Relaxed structures: TaVGe

The amount of Zr in TaVGe was varied, by putting it in place of one V atom in cells of 24 and 12 atoms. In each cell the atoms and the lattice relaxed.

TaVGe (Pnma), relaxed in PBEsol:
{"group": "Pnma", "cell": {"a": 6.582, "b": 3.41, "c": 7.959}, "sites": [["Ge", "4c", 0.2485, 0.75, 0.6384], ["Ta", "4c", 0.0492, 0.25, 0.8334], ["V", "4c", 0.1286, 0.25, 0.4391]]}

TaVGe (Pnma), relaxed in HSE06:
{"group": "Pnma", "cell": {"a": 6.559, "b": 3.443, "c": 7.989}, "sites": [["Ge", "4c", 0.2492, 0.25, 0.139], ["Ta", "4c", 0.0548, 0.25, 0.8344], ["V", "4c", 0.129, 0.25, 0.4409]]}

Zr substituting for V in TaVGe (Pnma), 12.5% Zr, relaxed in r2SCAN:
24
Lattice="0 -6.9184 0 6.6477 -3.4592 -0.0087 -0.0104 3.4592 8.107" pbc="T T T"
Zr 4.191 -6.054 0.484
V 4.17 -2.594 0.481
Ge 1.621 -6.054 1.124
Ge 1.657 -2.594 1.151
Ta 6.331 -7.801 1.381
Ta 6.331 -4.306 1.381
Ta 2.969 -4.32 2.726
Ta 2.969 -0.869 2.726
Ge 4.975 -2.594 2.921
Ge 5.012 -6.054 3.003
V 0.875 -2.594 3.575
V 0.846 0.865 3.567
V 5.799 -7.804 4.535
V 5.799 -4.304 4.535
Ge 1.654 -4.324 5.166
Ge 1.654 -0.865 5.166
Ta 3.632 -6.054 5.367
Ta 3.671 -2.594 5.375
Ta 0.333 0.865 6.741
Ta 0.383 -2.594 6.751
Ge 4.989 -4.394 6.918
Ge 4.989 -0.795 6.918
V 2.4 -4.396 7.593
V 2.4 -0.793 7.593

Zr substituting for V in TaVGe (Pnma), 12.5% Zr, relaxed in PBEsol:
24
Lattice="0 -6.8523 0 6.6353 -3.4261 -0.0104 -0.0125 3.4261 8.0602" pbc="T T T"
Zr 4.185 -5.996 0.488
V 4.157 -2.57 0.481
Ge 1.622 -5.996 1.116
Ge 1.661 -2.57 1.139
Ta 6.323 -7.722 1.369
Ta 6.323 -4.27 1.369
Ta 2.972 -4.278 2.71
Ta 2.972 -0.861 2.71
Ge 4.971 -2.57 2.901
Ge 5.005 -5.996 2.991
V 0.868 -2.57 3.548
V 0.839 0.857 3.542
V 5.793 -7.732 4.512
V 5.793 -4.259 4.512
Ge 1.644 -4.282 5.137
Ge 1.644 -0.857 5.137
Ta 3.611 -5.996 5.336
Ta 3.65 -2.57 5.343
Ta 0.369 -2.57 6.711
Ta 0.321 0.857 6.7
Ge 4.972 -4.352 6.876
Ge 4.972 -0.787 6.876
V 2.404 -4.346 7.546
V 2.404 -0.793 7.546

Zr substituting for V in TaVGe (Pnma), 12.5% Zr, relaxed in HSE06:
24
Lattice="0 -6.9261 0 6.609 -3.4631 -0.0027 -0.003 3.4631 8.0952" pbc="T T T"
Zr 4.153 -6.06 0.472
V 4.144 -2.597 0.478
Ge 1.61 -6.06 1.131
Ge 1.641 -2.597 1.163
Ta 6.279 -7.816 1.378
Ta 6.279 -4.305 1.378
Ta 2.93 -4.327 2.731
Ta 2.93 -0.867 2.731
Ge 4.94 -2.597 2.92
Ge 4.981 -6.06 2.983
V 0.869 -2.597 3.583
V 0.84 0.866 3.571
V 5.768 -7.807 4.522
V 5.768 -4.314 4.522
Ge 1.657 -4.331 5.162
Ge 1.657 -0.864 5.162
Ta 3.646 -6.06 5.351
Ta 3.688 -2.597 5.366
Ta 0.361 0.866 6.749
Ta 0.416 -2.597 6.753
Ge 4.973 -4.401 6.913
Ge 4.973 -0.794 6.913
V 2.385 -4.412 7.59
V 2.385 -0.782 7.59

Zr substituting for V in TaVGe (Pnma), 25% Zr, relaxed in r2SCAN:
12
Lattice="0 -3.4768 0 -6.6999 0 0.0021 0.0024 0 -8.2238" pbc="T T T"
Zr -2.465 -2.608 -7.723
Ge -5.058 -2.608 -7.057
Ta -0.282 -0.869 -6.746
Ta -3.712 -0.869 -5.434
Ge -1.657 -2.608 -5.17
V -5.82 -2.608 -4.593
V -0.828 -0.869 -3.626
Ge -5.025 -0.869 -2.986
Ta -3.02 -2.608 -2.795
Ta -6.316 -2.608 -1.383
Ge -1.66 -0.869 -1.282
V -4.339 -0.869 -0.535

Zr substituting for V in TaVGe (Pnma), 25% Zr, relaxed in PBEsol:
12
Lattice="0 -3.4432 0 -6.6839 0 0.007 0.0085 0 -8.173" pbc="T T T"
Zr -2.453 -2.582 -7.667
Ge -5.038 -2.582 -7.015
Ta -0.279 -0.861 -6.708
Ta -3.691 -0.861 -5.399
Ge -1.647 -2.582 -5.132
V -5.807 -2.582 -4.566
V -0.816 -0.861 -3.596
Ge -5.016 -0.861 -2.962
Ta -3.024 -2.582 -2.773
Ta -6.309 -2.582 -1.375
Ge -1.659 -0.861 -1.271
V -4.313 -0.861 -0.532

Zr substituting for V in TaVGe (Pnma), 25% Zr, relaxed in HSE06:
12
Lattice="0 -3.4782 0 -6.6706 0 -0.0068 -0.0085 0 -8.2089" pbc="T T T"
Zr -2.481 -2.609 -7.725
Ge -5.047 -2.609 -7.035
Ta -0.298 -0.87 -6.751
Ta -3.721 -0.87 -5.419
Ge -1.658 -2.609 -5.181
V -5.807 -2.609 -4.581
V -0.835 -0.87 -3.632
Ge -5.002 -0.87 -2.987
Ta -2.973 -2.609 -2.803
Ta -6.267 -2.609 -1.368
Ge -1.646 -0.87 -1.277
V -4.338 -0.87 -0.534
